Relaxed structures from a DFT study of these cases:
- a 2-atom Ir cluster on Rh(111)
- a single Ir adatom on Rh(111)
- a 3-atom Ir cluster on Rh(111)
- a 4-atom Ir cluster on Rh(111)
- a 5-atom Ir cluster on Rh(111)
- a 6-atom Ir cluster on Rh(111)

They can include metastable forms and reference structures, such as a clean host or a free molecule. Learned potentials proposed many of the starting structures, and made any amorphous part.

A slab (IrRh64), relaxed in PBEsol with the first 32 atoms held:
65
Lattice="10.692 0 0 5.346 9.2596 0 0 0 25.047" pbc="T T F"
Rh 1.336 0.772 1.996
Rh 4.01 0.772 1.996
Rh 6.682 0.772 1.996
Rh 9.356 0.772 1.996
Rh 2.673 3.087 1.996
Rh 5.346 3.087 1.996
Rh 8.019 3.087 1.996
Rh 10.692 3.087 1.996
Rh 4.01 5.401 1.996
Rh 6.682 5.401 1.996
Rh 9.356 5.401 1.996
Rh 12.028 5.401 1.996
Rh 5.346 7.716 1.996
Rh 8.019 7.716 1.996
Rh 10.692 7.716 1.996
Rh 13.365 7.716 1.996
Rh 2.673 1.543 4.178
Rh 5.346 1.543 4.178
Rh 8.019 1.543 4.178
Rh 10.692 1.543 4.178
Rh 4.01 3.858 4.178
Rh 6.682 3.858 4.178
Rh 9.356 3.858 4.178
Rh 12.028 3.858 4.178
Rh 5.346 6.173 4.178
Rh 8.019 6.173 4.178
Rh 10.692 6.173 4.178
Rh 13.365 6.173 4.178
Rh 6.682 8.488 4.178
Rh 9.356 8.488 4.178
Rh 12.028 8.488 4.178
Rh 14.702 8.488 4.178
Rh 0.001 0 6.317
Rh 2.673 0 6.32
Rh 4.005 2.319 6.32
Rh 6.69 2.319 6.32
Rh 9.362 2.325 6.335
Rh 12.025 2.324 6.332
Rh 5.346 4.632 6.32
Rh 8.031 4.63 6.334
Rh 10.693 4.63 6.34
Rh 13.355 4.63 6.334
Rh 4.01 6.945 6.316
Rh 6.683 6.945 6.316
Rh 9.362 6.936 6.332
Rh 12.023 6.935 6.335
Rh 10.693 9.253 6.32
Rh 13.367 9.259 6.32
Rh 1.347 0.755 8.47
Rh 4.016 0.775 8.466
Rh 6.68 0.775 8.466
Rh 9.347 0.755 8.471
Rh 10.695 2.963 8.525
Rh 2.691 3.076 8.484
Rh 5.348 3.083 8.466
Rh 8.007 3.079 8.484
Rh 4.026 5.402 8.47
Rh 6.664 5.402 8.471
Rh 9.25 5.466 8.525
Rh 12.131 5.46 8.527
Rh 5.346 7.716 8.469
Rh 8.01 7.734 8.47
Rh 10.692 7.737 8.484
Rh 13.374 7.73 8.47
Ir 10.686 4.626 10.266

A slab (IrRh64), relaxed in PBEsol with the first 32 atoms held:
65
Lattice="10.692 0 0 5.346 9.2596 0 0 0 25.047" pbc="T T F"
Rh 1.336 0.772 1.996
Rh 4.01 0.772 1.996
Rh 6.682 0.772 1.996
Rh 9.356 0.772 1.996
Rh 2.673 3.087 1.996
Rh 5.346 3.087 1.996
Rh 8.019 3.087 1.996
Rh 10.692 3.087 1.996
Rh 4.01 5.401 1.996
Rh 6.682 5.401 1.996
Rh 9.356 5.401 1.996
Rh 12.028 5.401 1.996
Rh 5.346 7.716 1.996
Rh 8.019 7.716 1.996
Rh 10.692 7.716 1.996
Rh 13.365 7.716 1.996
Rh 2.673 1.543 4.178
Rh 5.346 1.543 4.178
Rh 8.019 1.543 4.178
Rh 10.692 1.543 4.178
Rh 4.01 3.858 4.178
Rh 6.682 3.858 4.178
Rh 9.356 3.858 4.178
Rh 12.028 3.858 4.178
Rh 5.346 6.173 4.178
Rh 8.019 6.173 4.178
Rh 10.692 6.173 4.178
Rh 13.365 6.173 4.178
Rh 6.682 8.488 4.178
Rh 9.356 8.488 4.178
Rh 12.028 8.488 4.178
Rh 14.702 8.488 4.178
Rh 0.014 0.008 6.336
Rh 2.675 0.004 6.328
Rh 5.335 0.007 6.335
Rh 8.021 0.002 6.314
Rh 1.341 2.314 6.328
Rh 4.007 2.313 6.329
Rh 6.679 2.319 6.323
Rh 9.361 2.318 6.324
Rh 2.674 4.617 6.335
Rh 5.348 4.625 6.323
Rh 8.02 4.63 6.322
Rh 10.693 4.625 6.323
Rh 4.012 6.945 6.314
Rh 6.689 6.947 6.324
Rh 9.352 6.947 6.323
Rh 12.029 6.945 6.314
Rh 1.286 0.742 8.546
Rh 4.065 0.74 8.549
Rh 6.689 0.768 8.467
Rh 9.353 0.769 8.467
Rh 5.367 3.098 8.483
Rh 8.02 3.087 8.47
Rh 10.674 3.099 8.484
Rh 2.674 3.151 8.548
Rh 4.01 5.408 8.467
Rh 6.683 5.402 8.47
Rh 9.357 5.402 8.469
Rh 12.03 5.408 8.467
Rh 5.343 7.715 8.467
Rh 8.021 7.694 8.484
Rh 10.699 7.714 8.467
Rh 13.367 7.717 8.461
Ir 2.674 1.544 10.367

A slab (IrRh64, net moment 1.8 μB), relaxed in r2SCAN+rVV10 with the first 32 atoms held:
65
Lattice="10.7147 0 0 5.3573 9.2792 0 0 0 25.1" pbc="T T F"
Rh 1.339 0.774 2
Rh 4.019 0.774 2
Rh 6.696 0.774 2
Rh 9.376 0.774 2
Rh 2.679 3.093 2
Rh 5.357 3.093 2
Rh 8.036 3.093 2
Rh 10.715 3.093 2
Rh 4.019 5.412 2
Rh 6.696 5.412 2
Rh 9.376 5.412 2
Rh 12.054 5.412 2
Rh 5.357 7.732 2
Rh 8.036 7.732 2
Rh 10.715 7.732 2
Rh 13.393 7.732 2
Rh 2.679 1.546 4.187
Rh 5.357 1.546 4.187
Rh 8.036 1.546 4.187
Rh 10.715 1.546 4.187
Rh 4.019 3.866 4.187
Rh 6.696 3.866 4.187
Rh 9.376 3.866 4.187
Rh 12.054 3.866 4.187
Rh 5.357 6.186 4.187
Rh 8.036 6.186 4.187
Rh 10.715 6.186 4.187
Rh 13.393 6.186 4.187
Rh 6.696 8.506 4.187
Rh 9.376 8.506 4.187
Rh 12.054 8.506 4.187
Rh 14.733 8.506 4.187
Rh 0 0.001 6.336
Rh 4.01 2.324 6.34
Rh 6.705 2.324 6.34
Rh 9.381 2.329 6.349
Rh 12.049 2.329 6.349
Rh 5.357 4.641 6.341
Rh 8.046 4.639 6.349
Rh 10.715 4.639 6.341
Rh 13.383 4.639 6.349
Rh 4.017 6.959 6.336
Rh 6.698 6.959 6.336
Rh 9.38 6.95 6.349
Rh 12.049 6.95 6.349
Rh 8.034 9.278 6.341
Rh 10.715 9.27 6.34
Rh 13.395 9.278 6.341
Rh 1.348 0.759 8.501
Rh 4.021 0.775 8.497
Rh 6.695 0.775 8.497
Rh 9.367 0.759 8.501
Rh 10.715 2.995 8.546
Rh 2.695 3.084 8.509
Rh 5.357 3.09 8.497
Rh 8.02 3.084 8.509
Rh 4.035 5.412 8.501
Rh 6.68 5.412 8.501
Rh 9.29 5.462 8.546
Rh 12.139 5.462 8.546
Rh 5.357 7.732 8.498
Rh 8.028 7.747 8.501
Rh 13.401 7.747 8.501
Rh 10.715 7.751 8.509
Ir 10.715 4.64 10.336

A slab (IrRh64, net moment 1.9 μB), relaxed in RPBE with the first 32 atoms held:
65
Lattice="10.9002 0 0 5.4501 9.4399 0 0 0 25.5347" pbc="T T F"
Rh 1.362 0.787 2.035
Rh 4.088 0.787 2.035
Rh 6.812 0.787 2.035
Rh 9.538 0.787 2.035
Rh 2.725 3.147 2.035
Rh 5.45 3.147 2.035
Rh 8.175 3.147 2.035
Rh 10.9 3.147 2.035
Rh 4.088 5.506 2.035
Rh 6.812 5.506 2.035
Rh 9.538 5.506 2.035
Rh 12.262 5.506 2.035
Rh 5.45 7.866 2.035
Rh 8.175 7.866 2.035
Rh 10.9 7.866 2.035
Rh 13.625 7.866 2.035
Rh 2.725 1.573 4.259
Rh 5.45 1.573 4.259
Rh 8.175 1.573 4.259
Rh 10.9 1.573 4.259
Rh 4.088 3.933 4.259
Rh 6.812 3.933 4.259
Rh 9.538 3.933 4.259
Rh 12.262 3.933 4.259
Rh 5.45 6.293 4.259
Rh 8.175 6.293 4.259
Rh 10.9 6.293 4.259
Rh 13.625 6.293 4.259
Rh 6.812 8.653 4.259
Rh 9.538 8.653 4.259
Rh 12.262 8.653 4.259
Rh 14.988 8.653 4.259
Rh 0 0 6.434
Rh 8.177 -0.001 6.44
Rh 4.08 2.364 6.436
Rh 6.819 2.364 6.436
Rh 5.45 4.722 6.44
Rh 10.9 4.72 6.446
Rh 4.088 7.08 6.434
Rh 6.813 7.08 6.434
Rh 8.173 9.438 6.44
Rh 10.9 9.431 6.437
Rh 9.544 2.371 6.453
Rh 12.255 2.371 6.455
Rh 8.188 4.72 6.453
Rh 13.612 4.72 6.452
Rh 9.543 7.067 6.455
Rh 12.257 7.068 6.452
Rh 1.369 0.775 8.63
Rh 4.091 0.788 8.626
Rh 6.808 0.789 8.626
Rh 9.532 0.775 8.631
Rh 2.745 3.136 8.643
Rh 5.45 3.141 8.626
Rh 8.152 3.133 8.642
Rh 4.105 5.507 8.631
Rh 6.799 5.507 8.63
Rh 5.451 7.867 8.629
Rh 8.168 7.878 8.63
Rh 10.901 7.889 8.643
Rh 13.635 7.881 8.631
Rh 10.898 3.043 8.701
Rh 9.447 5.557 8.7
Rh 12.361 5.563 8.698
Ir 10.909 4.725 10.489

A slab (Ir2Rh64), relaxed in PBEsol with the first 32 atoms held:
66
Lattice="10.692 0 0 5.346 9.2596 0 0 0 25.047" pbc="T T F"
Rh 1.336 0.772 1.996
Rh 4.01 0.772 1.996
Rh 6.682 0.772 1.996
Rh 9.356 0.772 1.996
Rh 2.673 3.087 1.996
Rh 5.346 3.087 1.996
Rh 8.019 3.087 1.996
Rh 10.692 3.087 1.996
Rh 4.01 5.401 1.996
Rh 6.682 5.401 1.996
Rh 9.356 5.401 1.996
Rh 12.028 5.401 1.996
Rh 5.346 7.716 1.996
Rh 8.019 7.716 1.996
Rh 10.692 7.716 1.996
Rh 13.365 7.716 1.996
Rh 2.673 1.543 4.178
Rh 5.346 1.543 4.178
Rh 8.019 1.543 4.178
Rh 10.692 1.543 4.178
Rh 4.01 3.858 4.178
Rh 6.682 3.858 4.178
Rh 9.356 3.858 4.178
Rh 12.028 3.858 4.178
Rh 5.346 6.173 4.178
Rh 8.019 6.173 4.178
Rh 10.692 6.173 4.178
Rh 13.365 6.173 4.178
Rh 6.682 8.488 4.178
Rh 9.356 8.488 4.178
Rh 12.028 8.488 4.178
Rh 14.702 8.488 4.178
Rh 2.661 0.007 6.35
Rh 10.693 0.007 6.325
Rh 3.996 2.317 6.334
Rh 6.681 2.317 6.315
Rh 9.358 2.316 6.321
Rh 12.027 2.318 6.329
Rh 5.35 4.634 6.316
Rh 8.026 4.627 6.325
Rh 10.695 4.627 6.329
Rh 13.359 4.626 6.341
Rh 4.015 6.946 6.316
Rh 6.687 6.947 6.32
Rh 9.355 6.931 6.35
Rh 12.024 6.932 6.334
Rh 10.682 9.254 6.327
Rh 13.367 9.257 6.314
Rh 4.024 0.767 8.493
Rh 6.68 0.77 8.464
Rh 9.328 0.752 8.472
Rh 10.611 3.039 8.458
Rh 2.775 3.122 8.518
Rh 5.365 3.09 8.465
Rh 7.989 3.073 8.472
Rh 4.04 5.419 8.467
Rh 6.692 5.408 8.472
Rh 12.11 5.472 8.518
Rh 5.357 7.721 8.472
Rh 8.021 7.717 8.485
Rh 10.695 7.731 8.493
Rh 13.377 7.731 8.465
Rh 1.338 0.725 8.556
Rh 9.316 5.426 8.556
Ir 12.075 2.503 10.398
Ir 10.878 4.574 10.398

A slab (Ir2Rh64), relaxed in PBEsol with the first 32 atoms held:
66
Lattice="10.692 0 0 5.346 9.2596 0 0 0 25.047" pbc="T T F"
Rh 1.336 0.772 1.996
Rh 4.01 0.772 1.996
Rh 6.682 0.772 1.996
Rh 9.356 0.772 1.996
Rh 2.673 3.087 1.996
Rh 5.346 3.087 1.996
Rh 8.019 3.087 1.996
Rh 10.692 3.087 1.996
Rh 4.01 5.401 1.996
Rh 6.682 5.401 1.996
Rh 9.356 5.401 1.996
Rh 12.028 5.401 1.996
Rh 5.346 7.716 1.996
Rh 8.019 7.716 1.996
Rh 10.692 7.716 1.996
Rh 13.365 7.716 1.996
Rh 2.673 1.543 4.178
Rh 5.346 1.543 4.178
Rh 8.019 1.543 4.178
Rh 10.692 1.543 4.178
Rh 4.01 3.858 4.178
Rh 6.682 3.858 4.178
Rh 9.356 3.858 4.178
Rh 12.028 3.858 4.178
Rh 5.346 6.173 4.178
Rh 8.019 6.173 4.178
Rh 10.692 6.173 4.178
Rh 13.365 6.173 4.178
Rh 6.682 8.488 4.178
Rh 9.356 8.488 4.178
Rh 12.028 8.488 4.178
Rh 14.702 8.488 4.178
Rh 0.012 0.001 6.336
Rh 2.676 0.002 6.335
Rh 5.333 0.006 6.332
Rh 8.018 0.001 6.315
Rh 1.346 2.311 6.337
Rh 4.017 2.31 6.317
Rh 6.671 2.323 6.332
Rh 9.352 2.317 6.316
Rh 2.681 4.623 6.336
Rh 5.346 4.627 6.335
Rh 8.012 4.635 6.325
Rh 10.691 4.631 6.326
Rh 4.016 6.934 6.336
Rh 6.685 6.944 6.33
Rh 9.347 6.949 6.325
Rh 12.025 6.946 6.316
Rh 4.054 0.736 8.536
Rh 6.689 0.767 8.465
Rh 9.351 0.771 8.465
Rh 2.588 3.136 8.463
Rh 5.4 3.068 8.535
Rh 8.014 3.086 8.466
Rh 10.648 3.097 8.475
Rh 6.686 5.414 8.49
Rh 9.349 5.405 8.472
Rh 11.997 5.433 8.476
Rh 5.344 7.719 8.477
Rh 8.01 7.707 8.49
Rh 10.691 7.721 8.467
Rh 13.364 7.718 8.466
Rh 1.295 0.777 8.564
Rh 3.985 5.436 8.562
Ir 2.843 1.609 10.442
Ir 4.036 3.69 10.442

A slab (Ir2Rh64, net moment 0.4 μB), relaxed in PBEsol with the first 32 atoms held:
66
Lattice="10.692 0 0 5.346 9.2596 0 0 0 25.047" pbc="T T F"
Rh 1.336 0.772 1.996
Rh 4.01 0.772 1.996
Rh 6.682 0.772 1.996
Rh 9.356 0.772 1.996
Rh 2.673 3.087 1.996
Rh 5.346 3.087 1.996
Rh 8.019 3.087 1.996
Rh 10.692 3.087 1.996
Rh 4.01 5.401 1.996
Rh 6.682 5.401 1.996
Rh 9.356 5.401 1.996
Rh 12.028 5.401 1.996
Rh 5.346 7.716 1.996
Rh 8.019 7.716 1.996
Rh 10.692 7.716 1.996
Rh 13.365 7.716 1.996
Rh 2.673 1.543 4.178
Rh 5.346 1.543 4.178
Rh 8.019 1.543 4.178
Rh 10.692 1.543 4.178
Rh 4.01 3.858 4.178
Rh 6.682 3.858 4.178
Rh 9.356 3.858 4.178
Rh 12.028 3.858 4.178
Rh 5.346 6.173 4.178
Rh 8.019 6.173 4.178
Rh 10.692 6.173 4.178
Rh 13.365 6.173 4.178
Rh 6.682 8.488 4.178
Rh 9.356 8.488 4.178
Rh 12.028 8.488 4.178
Rh 14.702 8.488 4.178
Rh 0.002 0.001 6.319
Rh 2.674 0 6.321
Rh 8.021 0 6.321
Rh 4.003 2.32 6.322
Rh 6.692 2.32 6.322
Rh 9.362 2.327 6.332
Rh 12.025 2.327 6.332
Rh 5.348 4.631 6.321
Rh 8.033 4.629 6.332
Rh 10.694 4.631 6.331
Rh 13.355 4.629 6.331
Rh 4.01 6.945 6.319
Rh 6.685 6.945 6.319
Rh 9.364 6.936 6.332
Rh 12.023 6.936 6.331
Rh 10.694 9.252 6.322
Rh 1.349 0.757 8.472
Rh 4.016 0.775 8.467
Rh 6.681 0.775 8.467
Rh 9.347 0.757 8.472
Rh 10.694 2.975 8.517
Rh 2.694 3.076 8.482
Rh 5.348 3.083 8.467
Rh 8.002 3.076 8.483
Rh 4.03 5.4 8.472
Rh 6.666 5.401 8.472
Rh 9.261 5.459 8.517
Rh 12.129 5.459 8.515
Rh 5.348 7.717 8.467
Rh 8.013 7.734 8.472
Rh 10.694 7.74 8.482
Rh 13.374 7.735 8.472
Ir 10.698 4.632 10.285
Ir 10.682 4.626 12.463

A slab (Ir2Rh64, net moment 2.3 μB), relaxed in r2SCAN+rVV10 with the first 32 atoms held:
66
Lattice="10.7147 0 0 5.3573 9.2792 0 0 0 25.1" pbc="T T F"
Rh 1.339 0.774 2
Rh 4.019 0.774 2
Rh 6.696 0.774 2
Rh 9.376 0.774 2
Rh 2.679 3.093 2
Rh 5.357 3.093 2
Rh 8.036 3.093 2
Rh 10.715 3.093 2
Rh 4.019 5.412 2
Rh 6.696 5.412 2
Rh 9.376 5.412 2
Rh 12.054 5.412 2
Rh 5.357 7.732 2
Rh 8.036 7.732 2
Rh 10.715 7.732 2
Rh 13.393 7.732 2
Rh 2.679 1.546 4.187
Rh 5.357 1.546 4.187
Rh 8.036 1.546 4.187
Rh 10.715 1.546 4.187
Rh 4.019 3.866 4.187
Rh 6.696 3.866 4.187
Rh 9.376 3.866 4.187
Rh 12.054 3.866 4.187
Rh 5.357 6.186 4.187
Rh 8.036 6.186 4.187
Rh 10.715 6.186 4.187
Rh 13.393 6.186 4.187
Rh 6.696 8.506 4.187
Rh 9.376 8.506 4.187
Rh 12.054 8.506 4.187
Rh 14.733 8.506 4.187
Rh 10.716 0.007 6.342
Rh 4.006 2.321 6.346
Rh 6.697 2.323 6.336
Rh 9.376 2.32 6.33
Rh 12.053 2.324 6.341
Rh 5.36 4.641 6.338
Rh 8.043 4.637 6.341
Rh 10.718 4.636 6.341
Rh 12.049 6.948 6.345
Rh 4.021 6.96 6.338
Rh 6.701 6.962 6.339
Rh 10.704 9.273 6.343
Rh 13.396 9.278 6.336
Rh 2.667 0.008 6.363
Rh 13.386 4.635 6.356
Rh 9.377 6.945 6.363
Rh 4.031 0.769 8.514
Rh 6.695 0.772 8.495
Rh 9.354 0.756 8.496
Rh 10.638 3.049 8.477
Rh 5.373 3.093 8.498
Rh 8.01 3.083 8.496
Rh 4.051 5.432 8.5
Rh 6.705 5.416 8.502
Rh 5.364 7.738 8.502
Rh 8.04 7.735 8.513
Rh 10.718 7.746 8.514
Rh 13.402 7.746 8.498
Rh 1.344 0.726 8.576
Rh 2.768 3.13 8.551
Rh 9.336 5.44 8.576
Rh 12.131 5.472 8.551
Ir 12.121 2.514 10.458
Ir 10.916 4.6 10.458

A slab (Ir2Rh64), relaxed in RPBE with the first 32 atoms held:
66
Lattice="10.9002 0 0 5.4501 9.4399 0 0 0 25.5347" pbc="T T F"
Rh 1.362 0.787 2.035
Rh 4.088 0.787 2.035
Rh 6.812 0.787 2.035
Rh 9.538 0.787 2.035
Rh 2.725 3.147 2.035
Rh 5.45 3.147 2.035
Rh 8.175 3.147 2.035
Rh 10.9 3.147 2.035
Rh 4.088 5.506 2.035
Rh 6.812 5.506 2.035
Rh 9.538 5.506 2.035
Rh 12.262 5.506 2.035
Rh 5.45 7.866 2.035
Rh 8.175 7.866 2.035
Rh 10.9 7.866 2.035
Rh 13.625 7.866 2.035
Rh 2.725 1.573 4.259
Rh 5.45 1.573 4.259
Rh 8.175 1.573 4.259
Rh 10.9 1.573 4.259
Rh 4.088 3.933 4.259
Rh 6.812 3.933 4.259
Rh 9.538 3.933 4.259
Rh 12.262 3.933 4.259
Rh 5.45 6.293 4.259
Rh 8.175 6.293 4.259
Rh 10.9 6.293 4.259
Rh 13.625 6.293 4.259
Rh 6.812 8.653 4.259
Rh 9.538 8.653 4.259
Rh 12.262 8.653 4.259
Rh 14.988 8.653 4.259
Rh 10.901 0.007 6.441
Rh 6.81 2.362 6.431
Rh 9.541 2.362 6.439
Rh 12.259 2.363 6.448
Rh 5.453 4.723 6.434
Rh 8.181 4.717 6.441
Rh 10.902 4.715 6.448
Rh 4.092 7.08 6.434
Rh 6.816 7.082 6.437
Rh 10.889 9.433 6.443
Rh 13.626 9.436 6.431
Rh 2.71 0.007 6.469
Rh 4.07 2.363 6.453
Rh 13.617 4.715 6.46
Rh 9.536 7.063 6.469
Rh 12.257 7.063 6.453
Rh 6.809 0.784 8.623
Rh 9.507 0.764 8.63
Rh 5.468 3.149 8.625
Rh 8.141 3.131 8.63
Rh 10.817 3.098 8.625
Rh 4.119 5.525 8.628
Rh 6.822 5.513 8.631
Rh 5.46 7.871 8.631
Rh 8.175 7.866 8.645
Rh 13.636 7.881 8.625
Rh 1.363 0.74 8.728
Rh 4.102 0.781 8.65
Rh 2.829 3.182 8.687
Rh 9.497 5.53 8.728
Rh 12.345 5.578 8.687
Rh 10.903 7.881 8.65
Ir 12.31 2.562 10.601
Ir 11.099 4.66 10.601

A slab (Ir2Rh64, net moment 2.7 μB), relaxed in r2SCAN+rVV10 with the first 32 atoms held:
66
Lattice="10.7147 0 0 5.3573 9.2792 0 0 0 25.1" pbc="T T F"
Rh 1.339 0.774 2
Rh 4.019 0.774 2
Rh 6.696 0.774 2
Rh 9.376 0.774 2
Rh 2.679 3.093 2
Rh 5.357 3.093 2
Rh 8.036 3.093 2
Rh 10.715 3.093 2
Rh 4.019 5.412 2
Rh 6.696 5.412 2
Rh 9.376 5.412 2
Rh 12.054 5.412 2
Rh 5.357 7.732 2
Rh 8.036 7.732 2
Rh 10.715 7.732 2
Rh 13.393 7.732 2
Rh 2.679 1.546 4.187
Rh 5.357 1.546 4.187
Rh 8.036 1.546 4.187
Rh 10.715 1.546 4.187
Rh 4.019 3.866 4.187
Rh 6.696 3.866 4.187
Rh 9.376 3.866 4.187
Rh 12.054 3.866 4.187
Rh 5.357 6.186 4.187
Rh 8.036 6.186 4.187
Rh 10.715 6.186 4.187
Rh 13.393 6.186 4.187
Rh 6.696 8.506 4.187
Rh 9.376 8.506 4.187
Rh 12.054 8.506 4.187
Rh 14.733 8.506 4.187
Rh 0 0.001 6.338
Rh 8.037 0 6.342
Rh 4.011 2.323 6.341
Rh 6.704 2.324 6.342
Rh 12.051 2.33 6.347
Rh 5.358 4.641 6.342
Rh 10.715 4.64 6.339
Rh 13.383 4.637 6.347
Rh 4.018 6.959 6.337
Rh 6.697 6.959 6.337
Rh 9.383 6.951 6.348
Rh 12.047 6.951 6.348
Rh 8.034 9.278 6.342
Rh 10.714 9.271 6.341
Rh 9.38 2.331 6.35
Rh 8.048 4.637 6.35
Rh 1.35 0.759 8.502
Rh 4.019 0.774 8.499
Rh 6.693 0.774 8.498
Rh 9.364 0.759 8.502
Rh 10.714 2.982 8.534
Rh 2.698 3.082 8.508
Rh 5.356 3.09 8.498
Rh 8.016 3.081 8.511
Rh 4.033 5.41 8.502
Rh 6.679 5.41 8.502
Rh 9.277 5.468 8.534
Rh 12.146 5.466 8.528
Rh 5.356 7.732 8.499
Rh 8.029 7.749 8.502
Rh 13.399 7.747 8.502
Rh 10.715 7.754 8.509
Ir 10.711 4.641 10.302
Ir 10.801 4.694 12.537

A slab (Ir2Rh64, net moment 0.8 μB), relaxed in RPBE with the first 32 atoms held:
66
Lattice="10.9002 0 0 5.4501 9.4399 0 0 0 25.5347" pbc="T T F"
Rh 1.362 0.787 2.035
Rh 4.088 0.787 2.035
Rh 6.812 0.787 2.035
Rh 9.538 0.787 2.035
Rh 2.725 3.147 2.035
Rh 5.45 3.147 2.035
Rh 8.175 3.147 2.035
Rh 10.9 3.147 2.035
Rh 4.088 5.506 2.035
Rh 6.812 5.506 2.035
Rh 9.538 5.506 2.035
Rh 12.262 5.506 2.035
Rh 5.45 7.866 2.035
Rh 8.175 7.866 2.035
Rh 10.9 7.866 2.035
Rh 13.625 7.866 2.035
Rh 2.725 1.573 4.259
Rh 5.45 1.573 4.259
Rh 8.175 1.573 4.259
Rh 10.9 1.573 4.259
Rh 4.088 3.933 4.259
Rh 6.812 3.933 4.259
Rh 9.538 3.933 4.259
Rh 12.262 3.933 4.259
Rh 5.45 6.293 4.259
Rh 8.175 6.293 4.259
Rh 10.9 6.293 4.259
Rh 13.625 6.293 4.259
Rh 6.812 8.653 4.259
Rh 9.538 8.653 4.259
Rh 12.262 8.653 4.259
Rh 14.988 8.653 4.259
Rh 0 0.001 6.437
Rh 2.724 -0.001 6.439
Rh 8.176 -0.001 6.439
Rh 4.08 2.364 6.439
Rh 6.821 2.365 6.439
Rh 5.45 4.721 6.439
Rh 10.9 4.72 6.448
Rh 4.087 7.079 6.436
Rh 6.814 7.079 6.436
Rh 10.9 9.43 6.439
Rh 9.543 2.372 6.451
Rh 12.257 2.372 6.45
Rh 8.189 4.718 6.45
Rh 13.612 4.719 6.45
Rh 9.545 7.069 6.451
Rh 12.255 7.069 6.45
Rh 1.374 0.771 8.633
Rh 4.092 0.789 8.627
Rh 6.809 0.789 8.628
Rh 9.527 0.771 8.633
Rh 2.747 3.134 8.641
Rh 5.45 3.142 8.627
Rh 8.154 3.134 8.643
Rh 4.107 5.504 8.633
Rh 6.794 5.505 8.633
Rh 5.45 7.867 8.628
Rh 8.167 7.884 8.633
Rh 10.9 7.892 8.642
Rh 13.633 7.884 8.633
Rh 10.901 3.034 8.684
Rh 9.441 5.563 8.684
Rh 12.36 5.562 8.686
Ir 10.901 4.72 10.483
Ir 10.829 4.703 12.698

A slab (Ir3Rh64), relaxed in PBEsol with the first 32 atoms held:
67
Lattice="10.692 0 0 5.346 9.2596 0 0 0 25.047" pbc="T T F"
Rh 1.336 0.772 1.996
Rh 4.01 0.772 1.996
Rh 6.682 0.772 1.996
Rh 9.356 0.772 1.996
Rh 2.673 3.087 1.996
Rh 5.346 3.087 1.996
Rh 8.019 3.087 1.996
Rh 10.692 3.087 1.996
Rh 4.01 5.401 1.996
Rh 6.682 5.401 1.996
Rh 9.356 5.401 1.996
Rh 12.028 5.401 1.996
Rh 5.346 7.716 1.996
Rh 8.019 7.716 1.996
Rh 10.692 7.716 1.996
Rh 13.365 7.716 1.996
Rh 2.673 1.543 4.178
Rh 5.346 1.543 4.178
Rh 8.019 1.543 4.178
Rh 10.692 1.543 4.178
Rh 4.01 3.858 4.178
Rh 6.682 3.858 4.178
Rh 9.356 3.858 4.178
Rh 12.028 3.858 4.178
Rh 5.346 6.173 4.178
Rh 8.019 6.173 4.178
Rh 10.692 6.173 4.178
Rh 13.365 6.173 4.178
Rh 6.682 8.488 4.178
Rh 9.356 8.488 4.178
Rh 12.028 8.488 4.178
Rh 14.702 8.488 4.178
Rh 0.005 0.001 6.324
Rh 2.674 0.003 6.329
Rh 4.005 2.312 6.331
Rh 6.686 2.317 6.311
Rh 9.359 2.318 6.324
Rh 12.027 2.314 6.337
Rh 5.354 4.635 6.318
Rh 8.03 4.633 6.327
Rh 10.695 4.629 6.329
Rh 13.361 4.627 6.331
Rh 4.013 6.946 6.311
Rh 12.016 6.93 6.344
Rh 6.691 6.952 6.328
Rh 10.674 9.256 6.344
Rh 13.36 9.257 6.313
Rh 9.348 6.94 6.369
Rh 1.282 0.709 8.483
Rh 4.085 0.805 8.548
Rh 6.692 0.775 8.465
Rh 9.329 0.756 8.464
Rh 2.756 3.134 8.487
Rh 5.373 3.102 8.462
Rh 8 3.083 8.472
Rh 10.61 3.07 8.483
Rh 4.037 5.417 8.462
Rh 6.7 5.411 8.473
Rh 12.095 5.45 8.548
Rh 5.333 7.701 8.472
Rh 10.704 7.723 8.504
Rh 13.373 7.723 8.465
Rh 9.344 5.409 8.559
Rh 8.02 7.702 8.559
Ir 1.478 2.397 10.415
Ir 2.713 0.333 10.492
Ir 11.001 4.498 10.492

A slab (Ir3Rh64), relaxed in PBEsol with the first 32 atoms held:
67
Lattice="10.692 0 0 5.346 9.2596 0 0 0 25.047" pbc="T T F"
Rh 1.336 0.772 1.996
Rh 4.01 0.772 1.996
Rh 6.682 0.772 1.996
Rh 9.356 0.772 1.996
Rh 2.673 3.087 1.996
Rh 5.346 3.087 1.996
Rh 8.019 3.087 1.996
Rh 10.692 3.087 1.996
Rh 4.01 5.401 1.996
Rh 6.682 5.401 1.996
Rh 9.356 5.401 1.996
Rh 12.028 5.401 1.996
Rh 5.346 7.716 1.996
Rh 8.019 7.716 1.996
Rh 10.692 7.716 1.996
Rh 13.365 7.716 1.996
Rh 2.673 1.543 4.178
Rh 5.346 1.543 4.178
Rh 8.019 1.543 4.178
Rh 10.692 1.543 4.178
Rh 4.01 3.858 4.178
Rh 6.682 3.858 4.178
Rh 9.356 3.858 4.178
Rh 12.028 3.858 4.178
Rh 5.346 6.173 4.178
Rh 8.019 6.173 4.178
Rh 10.692 6.173 4.178
Rh 13.365 6.173 4.178
Rh 6.682 8.488 4.178
Rh 9.356 8.488 4.178
Rh 12.028 8.488 4.178
Rh 14.702 8.488 4.178
Rh 2.671 0.001 6.315
Rh 5.352 -0.001 6.329
Rh 10.68 0.008 6.326
Rh 4.003 2.317 6.321
Rh 6.697 2.308 6.343
Rh 9.362 2.314 6.317
Rh 12.016 2.325 6.336
Rh 5.342 4.637 6.322
Rh 8.025 4.627 6.328
Rh 10.692 4.628 6.347
Rh 13.353 4.638 6.328
Rh 6.681 6.947 6.316
Rh 9.37 6.938 6.347
Rh 12.031 6.947 6.346
Rh 14.688 6.952 6.336
Rh 13.37 9.257 6.317
Rh 9.398 0.749 8.49
Rh 1.339 0.766 8.462
Rh 3.973 0.777 8.473
Rh 6.592 0.806 8.487
Rh 2.664 3.09 8.471
Rh 5.309 3.11 8.467
Rh 7.945 3.152 8.486
Rh 4.003 5.409 8.472
Rh 6.661 5.434 8.474
Rh 12.027 5.404 8.506
Rh 5.353 7.718 8.462
Rh 8.026 7.714 8.468
Rh 10.724 3.071 8.564
Rh 9.34 5.407 8.553
Rh 10.682 7.731 8.554
Rh 13.396 7.699 8.564
Ir 8.159 1.464 10.444
Ir 9.363 3.552 10.522
Ir 12.301 8.637 10.523
